Relaxed structures: Im-3m W(100) on I-43d Bi4Si3O12(100)

10 cells of W(100) on 1 of Bi4Si3O12(100), with [013] along [001]; the film is strained by +2.5% and +2.5% in the plane and −1.7% along its normal. The learned potential PET-MAD placed the film on the substrate, for up to three pairs of terminations. DFT then relaxed up to 6 Å on each side of the interface, with the rest of the substrate held and the rest of the film rigid, and the same atoms of each slab alone.

The interface (Bi32O96Si24W80), relaxed in r2SCAN+rVV10:
232
Lattice="10.2388 0 0 0 10.2388 0 0 0 48" pbc="T T F"
O 5.059 0.026 7.34
O 3.492 2.33 7.3
Si 4.612 1.431 8.001
O 4.052 5.006 8.448
O 1.182 4.825 8.565
Bi 3.845 8.925 8.568
Bi 1.823 2.095 8.814
O 5.817 2.278 8.756
O 9.797 1.547 9.2
Si 2.65 5.071 9.245
O 5.632 8.186 9.208
O 3.74 0.775 9.309
O 8.189 3.725 9.561
Bi 5.773 4.239 9.556
Bi 9.572 5.408 9.938
O 7.503 6.41 9.886
O 2.654 6.431 10.115
Si 9.009 2.445 10.236
O 2.712 3.661 10.2
Si 6.514 7.585 10.413
O 3.141 9.016 10.824
O 1.729 1.225 10.997
O 7.296 8.872 11.103
Bi 5.981 0.85 11.247
O 8.119 1.488 11.229
O 10.002 3.43 11.218
Bi 9.396 9.433 11.307
O 5.53 6.952 11.58
Si 2.539 0.011 11.707
O 5.628 3.016 11.684
O 9.674 7.285 11.742
Bi 3.343 6.974 12.042
Bi 1.866 3.362 12.213
O 1.183 5.471 12.345
O 3.84 4.78 12.474
O 3.794 0.629 12.576
O 1.363 9.544 12.63
Si 5.085 3.884 12.977
Si 0.015 6.396 12.98
O 6.462 0.614 13.359
O 8.897 9.624 13.359
O 6.337 4.734 13.587
O 9.021 5.505 13.587
Bi 8.508 3.389 13.802
Bi 6.85 6.85 13.802
O 4.505 2.945 14.191
O 0.614 7.294 14.191
Si 7.679 0 14.253
O 0.386 3.174 14.315
O 4.734 7.065 14.315
Bi 4.29 0.829 14.703
Bi 0.829 9.409 14.703
O 2.174 1.342 14.919
O 2.945 8.897 14.919
O 8.293 1.218 15.147
O 7.065 9.021 15.147
Si 1.28 2.56 15.533
Si 3.84 7.679 15.533
O 8.293 3.902 15.918
O 7.065 6.337 15.918
O 2.174 3.777 16.147
O 2.945 6.462 16.147
Bi 4.29 4.29 16.362
Bi 0.829 5.949 16.362
O 0.386 1.945 16.75
Si 7.679 5.119 16.813
O 4.734 8.293 16.75
O 4.505 2.174 16.875
O 0.614 8.065 16.875
Bi 8.508 1.73 17.263
Bi 6.85 8.508 17.263
O 6.337 0.386 17.478
O 9.021 9.853 17.478
O 6.462 4.505 17.707
O 8.897 5.734 17.707
Si 5.119 1.28 18.093
Si 0 8.959 18.093
O 3.777 4.505 18.478
O 1.342 5.734 18.478
O 3.902 0.386 18.707
O 1.218 9.853 18.707
Bi 1.73 1.73 18.922
Bi 3.389 8.508 18.922
O 5.734 2.174 19.31
O 9.624 8.065 19.31
O 9.853 1.945 19.435
Si 2.56 5.119 19.372
O 5.505 8.293 19.435
Bi 5.949 4.29 19.823
Bi 9.409 5.949 19.823
O 8.065 3.777 20.038
O 7.294 6.462 20.038
O 1.945 3.902 20.267
O 3.174 6.337 20.267
Si 8.959 2.56 20.652
Si 6.399 7.679 20.652
O 1.945 1.218 21.038
O 3.174 9.021 21.038
O 8.065 1.342 21.267
O 7.294 8.897 21.267
Bi 5.949 0.829 21.482
Bi 9.409 9.409 21.482
Si 2.56 0 21.932
O 9.853 3.174 21.87
O 5.505 7.065 21.87
O 5.734 2.945 21.994
O 9.624 7.294 21.994
Bi 1.73 3.389 22.383
Bi 3.389 6.85 22.383
O 3.902 4.734 22.598
O 1.218 5.505 22.598
O 1.352 9.568 22.784
O 3.752 0.554 22.896
Si 5.136 3.856 23.244
Si 0.009 6.404 23.194
O 6.504 0.734 23.59
O 8.866 9.578 23.61
O 6.344 4.748 23.842
Bi 8.354 3.457 23.886
O 9.176 5.455 23.96
O 0.153 2.756 24.428
O 4.496 2.927 24.404
O 0.763 7.264 24.391
Si 7.638 10.202 24.495
Bi 6.517 7.063 24.772
Bi 4.302 0.946 24.933
Bi 0.822 9.532 24.924
O 2.242 1.489 25.33
O 8.332 1.111 25.441
O 6.837 9.131 25.394
O 2.841 8.887 25.623
Si 1.195 2.691 25.668
O 1.841 4.179 25.77
O 4.775 7.098 25.98
O 7.956 3.762 26.16
Bi 0.603 5.864 26.194
O 7.73 6.383 26.349
O 9.631 8.47 26.338
Si 3.428 7.729 26.605
O 2.364 6.562 26.985
O 0.455 2.291 27.092
Si 7.751 5.037 27.183
Bi 8.613 1.986 27.339
Si 9.49 8.653 27.877
O 6.454 4.902 28.139
O 3.621 8.345 28.139
O 9.06 4.809 28.203
Bi 6.02 9.974 28.301
Bi 3.659 3.627 28.371
O 9.379 10.194 28.475
O 8.528 7.554 28.64
O 0.656 8.275 28.676
W 1.532 2.545 30
W 9.162 3.963 29.99
W 5.998 4.674 29.99
W 3.94 8.704 29.965
W 8.095 0.543 30.126
W 4.937 1.673 30.082
W 2.764 5.807 30.05
W 10.062 6.896 30.071
W 7.08 7.865 30.061
W 0.75 9.849 30.062
W 2.855 0.643 31.44
W 6.985 2.688 31.444
W 4.933 6.744 31.442
W 3.854 3.74 31.461
W 0.849 4.76 31.482
W 7.967 5.735 31.529
W 1.899 7.817 31.538
W 5.964 9.85 31.493
W 9.992 1.691 31.565
W 9.033 8.823 31.596
W 7.975 0.65 33.118
W 4.915 1.677 33.071
W 1.849 2.683 33.057
W 9.008 3.725 33.089
W 5.933 4.723 33.078
W 2.9 5.751 33.086
W 10.055 6.773 33.11
W 6.942 7.802 33.099
W 3.908 8.843 33.074
W 0.851 9.867 33.095
W 2.881 0.649 34.591
W 10.048 1.669 34.621
W 6.964 2.69 34.591
W 3.9 3.704 34.592
W 0.835 4.738 34.599
W 7.988 5.76 34.612
W 4.919 6.78 34.592
W 1.869 7.811 34.609
W 9.018 8.834 34.62
W 5.94 9.86 34.599
W 7.994 0.64 36.182
W 4.922 1.664 36.182
W 1.85 2.688 36.182
W 9.018 3.712 36.182
W 5.946 4.736 36.182
W 2.874 5.76 36.182
W 10.041 6.784 36.182
W 6.97 7.808 36.182
W 3.898 8.831 36.182
W 0.827 9.855 36.182
W 2.875 0.639 37.688
W 10.042 1.663 37.688
W 6.97 2.687 37.688
W 3.899 3.711 37.688
W 0.827 4.735 37.688
W 7.994 5.759 37.688
W 4.923 6.783 37.688
W 1.851 7.807 37.688
W 9.018 8.831 37.688
W 5.946 9.854 37.688
W 7.996 0.638 39.329
W 4.925 1.662 39.329
W 1.853 2.686 39.329
W 9.02 3.71 39.329
W 5.949 4.734 39.329
W 2.877 5.758 39.329
W 10.044 6.782 39.329
W 6.973 7.806 39.329
W 3.901 8.829 39.329
W 0.829 9.853 39.329
W 2.88 0.641 40.656
W 10.047 1.665 40.656
W 6.975 2.689 40.656
W 3.904 3.712 40.656
W 0.832 4.736 40.656
W 7.999 5.76 40.656
W 4.928 6.784 40.656
W 1.856 7.808 40.656
W 9.023 8.832 40.656
W 5.951 9.856 40.656

The strained slab of Im-3m W(100) alone (W80), relaxed in r2SCAN+rVV10:
80
Lattice="10.2388 0 0 0 10.2388 0 0 0 24" pbc="T T F"
W 8.268 0.717 6.737
W 4.682 1.489 6.734
W 2.133 2.767 6.735
W 8.777 3.546 6.736
W 6.229 4.817 6.734
W 2.632 5.585 6.735
W 0.084 6.856 6.737
W 6.727 7.635 6.735
W 4.179 8.913 6.734
W 0.592 9.682 6.737
W 2.846 0.569 8.147
W 10.108 1.642 8.143
W 6.942 2.615 8.145
W 3.969 3.689 8.146
W 0.799 4.662 8.148
W 8.064 5.739 8.148
W 4.892 6.712 8.146
W 1.919 7.786 8.146
W 8.99 8.76 8.144
W 6.015 9.833 8.147
W 8.032 0.602 9.718
W 4.925 1.61 9.717
W 1.887 2.649 9.717
W 9.021 3.656 9.718
W 5.983 4.697 9.717
W 2.878 5.705 9.717
W 10.079 6.745 9.718
W 6.973 7.753 9.717
W 3.935 8.793 9.718
W 0.829 9.8 9.717
W 2.897 0.594 11.25
W 10.059 1.616 11.249
W 6.993 2.642 11.249
W 3.917 3.664 11.25
W 0.85 4.69 11.25
W 8.011 5.712 11.25
W 4.944 6.738 11.249
W 1.868 7.759 11.249
W 9.04 8.785 11.249
W 5.964 9.807 11.25
W 8.014 0.594 12.821
W 4.942 1.617 12.821
W 1.871 2.641 12.821
W 9.038 3.665 12.821
W 5.966 4.689 12.821
W 2.894 5.713 12.821
W 10.062 6.737 12.821
W 6.99 7.761 12.821
W 3.918 8.784 12.821
W 0.847 9.808 12.821
W 2.895 0.593 14.328
W 10.062 1.617 14.328
W 6.99 2.64 14.328
W 3.919 3.664 14.328
W 0.847 4.688 14.328
W 8.014 5.712 14.328
W 4.943 6.736 14.328
W 1.871 7.76 14.328
W 9.038 8.784 14.328
W 5.967 9.807 14.328
W 8.017 0.592 15.968
W 4.945 1.615 15.968
W 1.873 2.639 15.968
W 9.041 3.663 15.968
W 5.969 4.687 15.968
W 2.897 5.711 15.968
W 10.065 6.735 15.968
W 6.993 7.759 15.968
W 3.921 8.783 15.968
W 0.85 9.806 15.968
W 2.9 0.594 17.296
W 10.067 1.618 17.296
W 6.995 2.642 17.296
W 3.924 3.666 17.296
W 0.852 4.689 17.296
W 8.019 5.713 17.296
W 4.948 6.737 17.296
W 1.876 7.761 17.296
W 9.043 8.785 17.296
W 5.972 9.809 17.296
